Relaxed structures: Ia-3 Lu2O3(100) on Pmc21 AlInN2(010) [wurtzite (10-10)]

1 cell of Lu2O3(100) on 6 of AlInN2(010), with [010] along [100]; the film is strained by +4.9% and −3.7% in the plane and −0.2% along its normal. The learned potential PET-MAD placed the film on the substrate, for up to three pairs of terminations. DFT then relaxed up to 6 Å on each side of the interface, with the rest of the substrate held and the rest of the film rigid, and the same atoms of each slab alone.

The strained slab of Ia-3 Lu2O3(100) alone (64 Lu and 96 O atoms), relaxed in r2SCAN+rVV10:
160
Lattice="9.8641 0 0 0 10.7364 0 0 0 35.84" pbc="T T F"
O 5.082 5.646 6.735
Lu 3.959 4.424 7.901
Lu 4.015 9.965 7.935
Lu 1.251 1.413 8.191
Lu 6.183 6.638 8.181
O 3.177 2.417 8.338
O 4.562 8.229 8.731
O 9.692 0.079 8.842
O 2.388 5.279 8.789
O 7.707 5.342 8.891
O 5.3 0.255 8.969
O 2.505 10.644 9.119
O 7.392 8.115 9.271
O 0.3 2.705 9.365
O 0.967 7.47 9.399
O 4.988 5.437 9.469
Lu 3.245 6.896 9.968
Lu 8.874 6.788 10.05
Lu 0.93 9.384 10.178
Lu 3.863 1.456 10.255
Lu 1.513 4.17 10.312
Lu 6.084 9.391 10.282
Lu 8.863 1.306 10.359
Lu 6.623 4.352 10.379
O 5.072 2.965 11.169
O 0.079 5.296 11.294
O 2.506 8.46 11.315
O 7.47 10.694 11.281
O 2.389 2.55 11.531
O 7.795 2.857 11.536
O 0.328 0.35 11.626
O 2.768 5.497 11.635
O 5.231 7.997 11.609
O 4.738 0.132 11.693
O 7.309 5.775 11.656
O 9.567 8.241 11.671
Lu 1.27 6.905 12.448
Lu 6.261 1.477 12.451
Lu 3.779 3.859 12.771
Lu 8.71 4.518 12.841
Lu 3.812 9.204 12.787
Lu 8.727 9.844 12.839
Lu 6.226 6.891 13.126
Lu 1.345 1.472 13.163
O 2.856 0.097 13.922
O 9.632 2.885 13.922
O 4.71 5.464 13.919
O 7.779 8.253 13.921
O 7.261 0.391 14.022
O 5.228 2.594 14.022
O 0.29 5.78 14.02
O 2.336 7.937 14.02
O 2.501 2.983 14.377
O 7.448 5.364 14.376
O 5.043 8.359 14.376
O 0.126 10.734 14.376
Lu 3.781 1.49 15.357
Lu 8.711 1.49 15.358
Lu 0.987 4.184 15.358
Lu 5.92 4.185 15.357
Lu 3.78 6.859 15.359
Lu 8.713 6.861 15.358
Lu 1.643 9.534 15.358
Lu 6.573 9.535 15.358
O 7.432 2.986 16.342
O 2.517 5.36 16.34
O 0.111 8.36 16.34
O 5.061 10.735 16.341
O 2.334 0.389 16.695
O 0.295 2.591 16.692
O 5.223 5.779 16.697
O 7.268 7.94 16.696
O 7.789 0.096 16.794
O 4.7 2.883 16.794
O 9.643 5.465 16.796
O 2.848 8.254 16.795
Lu 6.247 1.489 17.559
Lu 1.312 6.861 17.568
Lu 8.707 3.835 17.91
Lu 3.783 4.515 17.914
Lu 8.706 9.203 17.914
Lu 3.784 9.884 17.909
Lu 1.313 1.492 18.254
Lu 6.246 6.859 18.263
O 9.642 0.096 19.026
O 2.847 2.885 19.027
O 7.788 5.465 19.029
O 4.7 8.253 19.029
O 5.222 0.412 19.127
O 7.268 2.569 19.127
O 2.329 5.759 19.129
O 0.296 7.962 19.129
O 0.111 2.99 19.483
O 5.058 5.366 19.483
O 7.433 8.351 19.484
O 2.516 10.733 19.483
Lu 3.78 1.493 20.465
Lu 8.711 1.491 20.466
Lu 1.641 4.166 20.465
Lu 6.574 4.166 20.465
Lu 3.779 6.859 20.465
Lu 8.714 6.858 20.464
Lu 0.988 9.553 20.464
Lu 5.919 9.553 20.465
O 5.043 2.992 21.447
O 0.129 5.367 21.448
O 2.5 8.354 21.449
O 7.449 10.728 21.447
O 0.29 0.411 21.804
O 2.336 2.572 21.803
O 7.266 5.757 21.802
O 5.227 7.959 21.799
O 4.711 0.097 21.903
O 7.78 2.885 21.902
O 2.857 5.464 21.901
O 9.632 8.252 21.901
Lu 6.257 1.482 22.713
Lu 1.284 6.865 22.69
Lu 3.772 3.833 23.024
Lu 3.75 9.251 23.023
Lu 8.707 4.502 23.07
Lu 8.713 9.87 23.066
Lu 1.374 1.446 23.398
Lu 6.25 6.88 23.384
O 9.673 2.852 24.139
O 2.922 0.112 24.202
O 5.236 2.63 24.195
O 2.299 7.987 24.226
O 7.793 8.225 24.178
O 7.305 0.404 24.278
O 4.699 5.497 24.265
O 0.252 5.779 24.309
O 2.519 3.027 24.578
O 5.043 8.398 24.567
O 0.157 10.644 24.592
O 7.404 5.386 24.698
Lu 5.807 4.056 25.541
Lu 3.644 7.007 25.473
Lu 1.058 4.149 25.606
Lu 6.426 9.662 25.629
Lu 8.908 1.448 25.665
Lu 8.643 6.857 25.66
Lu 1.744 9.677 25.803
Lu 3.615 1.529 25.888
O 7.421 2.941 26.436
O 2.451 5.526 26.478
O 5.14 0.223 26.611
O 2.019 0.638 26.826
O 0.17 8.364 26.889
O 0.217 2.767 26.955
O 4.729 3.037 27.042
O 7.242 8.066 26.972
O 2.886 8.173 27.047
O 7.886 0.119 27.115
O 9.515 5.629 27.33
Lu 1.468 6.818 27.69
Lu 6.231 1.728 27.772
Lu 8.643 3.727 27.995
Lu 8.514 9.187 28.003
O 7.46 2.593 29.207

The interface (48 Al, 48 In, 64 Lu, 96 N and 96 O atoms), relaxed in r2SCAN+rVV10:
352
Lattice="9.8641 0 0 0 10.7364 0 0 0 60.48" pbc="T T F"
N 0 3.134 7.79
N 3.288 3.134 7.79
N 6.576 3.134 7.79
N 0 8.502 7.79
N 3.288 8.502 7.79
N 6.576 8.502 7.79
In 3.286 5.17 7.949
In 6.574 5.17 7.949
In 9.862 5.17 7.949
In 3.286 10.538 7.949
In 6.574 10.538 7.949
In 9.862 10.538 7.949
Al 1.645 2.661 8.574
Al 4.933 2.661 8.574
Al 8.22 2.661 8.574
Al 1.645 8.029 8.574
Al 4.933 8.029 8.574
Al 8.22 8.029 8.574
N 1.642 0.783 8.813
N 4.93 0.783 8.813
N 8.218 0.783 8.813
N 1.642 6.151 8.813
N 4.93 6.151 8.813
N 8.218 6.151 8.813
N 1.643 3.475 10.338
N 4.931 3.475 10.338
N 8.219 3.475 10.338
N 1.643 8.843 10.338
N 4.931 8.843 10.338
N 8.219 8.843 10.338
Al 1.644 5.346 10.554
Al 4.932 5.346 10.554
Al 8.22 5.346 10.554
Al 1.644 10.714 10.554
Al 4.932 10.714 10.554
Al 8.22 10.714 10.554
N -0.001 0.509 11.369
N 3.287 0.509 11.369
N 6.575 0.509 11.369
In 3.287 2.694 11.433
In 6.575 2.694 11.433
In 9.863 2.694 11.433
N -0.001 5.878 11.369
N 3.287 5.878 11.369
N 6.575 5.878 11.369
In 3.287 8.062 11.433
In 6.575 8.062 11.433
In 9.863 8.062 11.433
N 0 3.183 13.543
N 3.288 3.183 13.543
N 6.576 3.183 13.543
In 0 5.364 13.464
In 3.288 5.364 13.464
In 6.576 5.364 13.464
N 0 8.551 13.543
N 3.288 8.551 13.543
N 6.576 8.551 13.543
In 0 10.732 13.464
In 3.288 10.732 13.464
In 6.576 10.732 13.464
Al 1.644 2.673 14.407
Al 4.932 2.673 14.407
Al 8.22 2.673 14.407
Al 1.644 8.041 14.407
Al 4.932 8.041 14.407
Al 8.22 8.041 14.407
N 1.644 0.796 14.559
N 4.932 0.796 14.559
N 8.22 0.796 14.559
N 1.644 6.165 14.559
N 4.932 6.165 14.559
N 8.22 6.165 14.559
N 1.644 3.481 16.103
N 4.932 3.481 16.103
N 8.22 3.481 16.103
N 1.644 8.849 16.103
N 4.932 8.849 16.103
N 8.22 8.849 16.103
Al 1.644 5.357 16.255
Al 4.932 5.357 16.255
Al 8.22 5.357 16.255
Al 1.644 10.725 16.255
Al 4.932 10.725 16.255
Al 8.22 10.725 16.255
N 0 0.499 17.119
N 3.288 0.499 17.119
N 6.576 0.499 17.119
N 0 5.867 17.119
N 3.288 5.867 17.119
N 6.576 5.867 17.119
In 0 2.68 17.199
In 3.288 2.68 17.199
In 6.576 2.68 17.199
In 0 8.048 17.199
In 3.288 8.048 17.199
In 6.576 8.048 17.199
In 0 5.364 19.226
In 3.288 5.364 19.226
In 6.576 5.364 19.226
In 0 10.732 19.226
In 3.288 10.732 19.226
In 6.576 10.732 19.226
N 0 3.183 19.305
N 3.288 3.183 19.305
N 6.576 3.183 19.305
N 0 8.551 19.305
N 3.288 8.551 19.305
N 6.576 8.551 19.305
Al 1.644 2.673 20.169
Al 4.932 2.673 20.169
Al 8.22 2.673 20.169
Al 1.644 8.041 20.169
Al 4.932 8.041 20.169
Al 8.22 8.041 20.169
N 1.644 0.796 20.321
N 4.932 0.796 20.321
N 8.22 0.796 20.321
N 1.644 6.165 20.321
N 4.932 6.165 20.321
N 8.22 6.165 20.321
N 1.644 3.481 21.865
N 4.932 3.481 21.865
N 8.22 3.481 21.865
N 1.644 8.849 21.865
N 4.932 8.849 21.865
N 8.22 8.849 21.865
Al 1.644 5.357 22.018
Al 4.932 5.357 22.018
Al 8.22 5.357 22.018
Al 1.644 10.725 22.018
Al 4.932 10.725 22.018
Al 8.22 10.725 22.018
N 0 0.499 22.881
N 3.288 0.499 22.881
N 6.576 0.499 22.881
N 0 5.867 22.881
N 3.288 5.867 22.881
N 6.576 5.867 22.881
In 0 2.68 22.961
In 3.288 2.68 22.961
In 6.576 2.68 22.961
In 0 8.048 22.961
In 3.288 8.048 22.961
In 6.576 8.048 22.961
In 0.003 0.008 25.027
In 0.01 5.394 24.997
In 3.261 5.402 25.023
In 6.572 5.401 25.003
N 6.574 8.552 25.018
In 3.283 10.725 25.003
In 6.57 10.732 25.012
N 0.008 3.199 25.064
N 3.27 3.205 25.067
N 6.567 3.212 25.051
N 3.253 8.549 25.056
N 0.04 8.567 25.065
Al 1.641 2.675 25.893
Al 4.925 2.68 25.863
Al 8.21 2.695 25.858
Al 4.915 8.031 25.86
Al 8.234 8.055 25.856
Al 1.652 8.038 25.995
N 4.913 0.819 26.099
N 8.211 0.84 26.093
N 1.613 6.163 26.148
N 4.924 6.16 26.083
N 8.235 6.179 26.081
N 1.665 0.8 26.157
N 4.922 8.867 27.483
N 8.195 8.918 27.475
N 4.925 3.493 27.582
N 8.232 3.516 27.59
N 1.603 3.517 27.656
Al 8.213 5.407 27.834
N 1.691 8.811 27.777
Al 4.947 10.695 27.83
Al 8.177 10.733 27.844
Al 1.607 5.439 27.932
Al 4.925 5.377 27.865
Al 1.666 10.692 27.905
In 9.819 2.46 28.427
In 3.296 2.581 28.473
In 6.576 2.572 28.474
In 6.571 7.953 28.498
N 6.578 5.822 28.63
N 9.858 0.427 28.658
N 6.546 0.522 28.679
N 3.28 5.827 28.658
In 9.732 8.131 28.684
N 3.308 0.499 28.794
N 9.812 5.927 28.815
In 3.445 7.928 28.774
O 8.029 8.005 30.151
O 4.785 8.884 30.169
Lu 8.939 6.223 30.998
Lu 3.844 10.615 31.01
Lu 1.478 3.114 31.513
Lu 6.415 8.484 31.525
O 3.15 1.747 32.016
O 9.656 4.43 32.036
O 0.426 7.242 32.181
O 2.488 9.647 32.214
O 4.944 7.08 32.349
O 7.873 9.869 32.351
O 0.454 1.85 32.737
O 7.628 6.962 32.663
O 5.174 9.986 32.658
O 2.499 4.35 32.751
Lu 8.998 8.476 33.431
Lu 1.75 0.355 33.543
Lu 1.185 5.839 33.542
Lu 3.825 8.448 33.459
Lu 6.748 0.208 33.685
Lu 3.78 2.977 33.697
Lu 9.035 3.204 33.707
Lu 6.061 5.993 33.676
O 5.216 1.611 34.585
O 7.592 4.58 34.581
O 2.65 6.973 34.59
O 0.288 9.958 34.59
O 7.943 1.709 34.883
O 4.862 4.482 34.878
O 2.477 1.966 34.962
O 0.466 4.229 34.966
O 9.818 7.074 35.018
O 5.349 7.402 35.02
O 7.449 9.53 35.021
O 2.986 9.858 35.028
Lu 6.402 3.098 35.758
Lu 1.469 8.466 35.795
Lu 8.888 0.049 36.142
Lu 3.935 0.722 36.149
Lu 8.87 5.472 36.146
Lu 3.915 6.139 36.14
Lu 1.471 3.096 36.532
Lu 6.403 8.464 36.532
O 9.79 1.702 37.27
O 3.014 4.49 37.27
O 7.937 7.069 37.268
O 4.868 9.859 37.267
O 5.386 1.993 37.37
O 7.419 4.195 37.369
O 2.494 7.386 37.368
O 0.448 9.543 37.368
O 2.659 1.603 37.725
O 0.284 4.589 37.724
O 5.201 6.964 37.723
O 7.606 9.958 37.723
Lu 1.144 0.402 38.706
Lu 6.077 0.401 38.705
Lu 3.939 3.096 38.704
Lu 8.869 3.096 38.705
Lu 1.8 5.789 38.706
Lu 6.73 5.788 38.706
Lu 3.937 8.464 38.707
Lu 8.87 8.462 38.706
O 7.59 1.601 39.69
O 5.219 4.588 39.689
O 0.269 6.963 39.688
O 2.675 9.963 39.688
O 0.453 1.996 40.04
O 2.491 4.197 40.042
O 7.426 7.383 40.044
O 5.38 9.544 40.044
O 4.858 1.703 40.142
O 7.947 4.49 40.141
O 3.006 7.069 40.143
O 9.801 9.858 40.143
Lu 6.405 3.097 40.907
Lu 1.47 8.462 40.916
Lu 3.941 0.072 41.261
Lu 8.864 0.752 41.257
Lu 3.941 5.439 41.257
Lu 8.864 6.12 41.262
Lu 1.471 3.095 41.602
Lu 6.404 8.464 41.61
O 3.004 1.701 42.375
O 9.8 4.49 42.374
O 4.858 7.07 42.377
O 7.946 9.858 42.377
O 7.426 2.018 42.474
O 5.38 4.175 42.475
O 0.454 7.361 42.477
O 2.487 9.564 42.476
O 0.269 1.596 42.83
O 2.674 4.59 42.83
O 7.591 6.971 42.832
O 5.216 9.957 42.831
Lu 1.798 0.42 43.813
Lu 6.732 0.42 43.813
Lu 3.938 3.094 43.813
Lu 8.869 3.095 43.814
Lu 1.145 5.769 43.812
Lu 6.077 5.77 43.813
Lu 3.937 8.464 43.812
Lu 8.871 8.465 43.811
O 5.201 1.594 44.795
O 7.606 4.595 44.795
O 2.658 6.969 44.797
O 0.287 9.956 44.796
O 5.385 7.364 45.147
O 7.424 9.566 45.149
O 7.938 1.701 45.25
O 2.493 2.015 45.151
O 0.448 4.176 45.151
O 9.79 7.071 45.249
O 3.014 9.859 45.248
O 4.869 4.49 45.25
Lu 6.401 3.096 46.021
Lu 1.47 8.465 46.018
Lu 8.86 0.109 46.401
Lu 3.932 0.75 46.388
Lu 8.871 5.445 46.387
Lu 3.946 6.084 46.403
Lu 1.472 3.098 46.719
Lu 6.403 8.467 46.783
O 9.824 1.718 47.49
O 7.443 4.175 47.549
O 2.981 4.479 47.493
O 5.358 2.022 47.55
O 2.481 7.338 47.61
O 0.46 9.592 47.61
O 7.964 7.08 47.68
O 4.846 9.853 47.682
O 2.673 1.577 47.937
O 0.27 4.62 47.935
O 5.241 6.984 47.982
O 7.568 9.947 47.982
Lu 6.028 0.636 48.949
Lu 6.777 5.563 48.949
Lu 3.803 8.36 48.878
Lu 9.001 8.572 48.88
Lu 1.202 0.506 48.992
Lu 1.738 5.691 48.995
Lu 3.846 3.053 49.098
Lu 8.956 3.144 49.094
O 7.704 1.539 49.775
O 5.104 4.655 49.774
O 2.523 9.762 49.843
O 0.42 7.172 49.85
O 0.484 1.969 50.312
O 2.462 4.232 50.321
O 4.966 1.762 50.356
O 7.842 4.435 50.353
O 3.175 7.174 50.629
O 9.634 9.764 50.63
Lu 1.472 8.469 51.027
Lu 8.887 0.944 51.383
Lu 3.924 5.26 51.383
Lu 6.402 3.1 51.496
O 7.639 1.876 52.612
O 5.162 4.32 52.613

The strained slab of Ia-3 Lu2O3(100) alone (64 Lu and 96 O atoms), relaxed in r2SCAN+rVV10:
160
Lattice="9.8641 0 0 0 10.7364 0 0 0 35.84" pbc="T T F"
O 7.618 7.268 6.662
O 5.168 9.686 6.662
Lu 6.393 8.477 7.78
Lu 8.867 6.312 7.855
Lu 3.92 10.642 7.855
Lu 1.461 3.109 8.208
O 3.164 1.828 8.616
O 9.623 4.391 8.617
O 4.966 7.16 8.903
O 0.436 7.324 8.942
O 2.486 9.63 8.942
O 7.82 9.794 8.903
O 0.453 1.84 9.412
O 2.47 4.377 9.412
O 7.687 6.914 9.455
O 5.099 10.039 9.455
Lu 3.855 8.448 10.145
Lu 8.93 8.505 10.146
Lu 6.761 0.188 10.285
Lu 1.735 0.331 10.255
Lu 1.186 5.886 10.255
Lu 6.024 6.028 10.285
Lu 3.773 2.995 10.357
Lu 9.013 3.221 10.356
O 5.221 1.634 11.226
O 7.565 4.582 11.226
O 2.662 6.974 11.271
O 0.26 9.979 11.272
O 7.94 1.716 11.52
O 4.846 4.5 11.52
O 2.475 1.98 11.618
O 0.446 4.236 11.618
O 9.823 7.083 11.727
O 5.342 7.409 11.665
O 7.444 9.544 11.665
O 2.963 9.87 11.726
Lu 6.393 3.108 12.401
Lu 1.461 8.476 12.473
Lu 8.869 0.074 12.81
Lu 3.939 0.737 12.804
Lu 8.847 5.48 12.804
Lu 3.918 6.142 12.809
Lu 1.461 3.108 13.191
Lu 6.393 8.476 13.185
O 9.781 1.714 13.929
O 3.004 4.503 13.929
O 7.927 7.082 13.928
O 4.859 9.871 13.927
O 5.377 2.005 14.029
O 7.41 4.208 14.029
O 2.484 7.399 14.027
O 0.439 9.555 14.027
O 2.65 1.616 14.384
O 0.275 4.601 14.384
O 5.191 6.977 14.383
O 7.596 9.971 14.383
Lu 1.135 0.415 15.365
Lu 6.068 0.414 15.364
Lu 3.93 3.109 15.364
Lu 8.86 3.109 15.365
Lu 1.791 5.801 15.365
Lu 6.721 5.801 15.365
Lu 3.928 8.476 15.366
Lu 8.861 8.475 15.365
O 7.58 1.613 16.349
O 5.21 4.601 16.348
O 0.26 6.975 16.347
O 2.665 9.976 16.347
O 0.443 2.008 16.699
O 2.482 4.21 16.702
O 7.416 7.396 16.703
O 5.371 9.556 16.704
O 4.849 1.716 16.801
O 7.937 4.503 16.801
O 2.996 7.082 16.802
O 9.791 9.871 16.803
Lu 6.396 3.11 17.567
Lu 1.461 8.475 17.575
Lu 3.932 0.084 17.921
Lu 8.855 0.764 17.917
Lu 3.932 5.451 17.916
Lu 8.855 6.132 17.921
Lu 1.462 3.108 18.261
Lu 6.395 8.477 18.27
O 2.995 1.714 19.035
O 9.79 4.503 19.034
O 4.849 7.082 19.036
O 7.936 9.871 19.036
O 7.416 2.03 19.134
O 5.371 4.187 19.134
O 0.445 7.373 19.136
O 2.478 9.576 19.136
O 0.259 1.609 19.49
O 2.664 4.603 19.49
O 7.582 6.984 19.491
O 5.207 9.97 19.491
Lu 1.789 0.433 20.472
Lu 6.723 0.433 20.472
Lu 3.929 3.107 20.472
Lu 8.86 3.108 20.473
Lu 1.136 5.782 20.471
Lu 6.067 5.783 20.472
Lu 3.927 8.477 20.472
Lu 8.862 8.477 20.471
O 5.192 1.607 21.454
O 7.597 4.607 21.454
O 2.648 6.981 21.456
O 0.278 9.969 21.455
O 2.484 2.027 21.81
O 0.439 4.188 21.811
O 5.375 7.377 21.806
O 7.414 9.578 21.809
O 7.928 1.714 21.909
O 4.859 4.503 21.91
O 9.781 7.084 21.908
O 3.005 9.871 21.908
Lu 6.392 3.108 22.681
Lu 1.461 8.477 22.677
Lu 3.922 0.762 23.047
Lu 8.862 5.457 23.047
Lu 8.851 0.122 23.061
Lu 3.937 6.096 23.062
Lu 1.462 3.11 23.378
Lu 6.394 8.479 23.443
O 9.815 1.73 24.15
O 5.349 2.035 24.21
O 7.434 4.187 24.209
O 2.971 4.491 24.152
O 7.954 7.093 24.34
O 2.472 7.35 24.27
O 0.45 9.605 24.269
O 4.837 9.865 24.342
O 2.664 1.589 24.596
O 0.261 4.633 24.594
O 5.231 6.996 24.642
O 7.559 9.96 24.642
Lu 3.794 8.373 25.538
Lu 8.992 8.585 25.54
Lu 6.019 0.649 25.608
Lu 6.767 5.575 25.609
Lu 1.193 0.518 25.652
Lu 1.728 5.703 25.654
Lu 3.837 3.065 25.758
Lu 8.947 3.156 25.754
O 7.695 1.551 26.435
O 5.094 4.668 26.433
O 0.411 7.185 26.51
O 2.514 9.775 26.503
O 4.957 1.775 27.015
O 0.474 1.982 26.971
O 2.452 4.244 26.98
O 7.833 4.447 27.012
O 3.165 7.186 27.288
O 9.625 9.777 27.289
Lu 1.462 8.481 27.687
Lu 8.878 0.957 28.043
Lu 3.915 5.272 28.043
Lu 6.392 3.113 28.156
O 7.63 1.888 29.271
O 5.153 4.333 29.273
